Relaxed surfaces of BaHfAs2 (R-3m)

Miller indices refer to the conventional cell with roughly a = 4.1 Å, c = 22.2 Å. A slab's termination, or an adsorbate's site, needn't be the most stable one. Unless it was free, the lattice is the bulk crystal's, which may come from another functional.

A (10-14) slab (10 As, 5 Ba and 5 Hf atoms), relaxed in r2SCAN+rVV10:
20
Lattice="4.0605 0 0 0 8.7223 0 0 0 28.074" pbc="T T F"
Ba 2.03 2.985 7.865
As 0 5.625 7.914
As 0 0.506 8.278
Hf 2.03 7.365 8.41
Hf 0 0.623 11.045
As 2.03 7.448 10.978
Ba 0 4.887 11.074
As 2.03 2.44 11.215
As 0 0.623 13.812
Hf 2.03 2.471 14.037
Ba 2.03 6.832 14.037
As 0 4.318 14.262
As 2.03 2.501 16.859
Ba 0 0.054 17
Hf 0 4.319 17.029
As 2.03 6.216 17.096
Hf 2.03 6.299 19.664
As 0 4.436 19.796
Ba 2.03 1.956 20.209
As 0 8.039 20.16
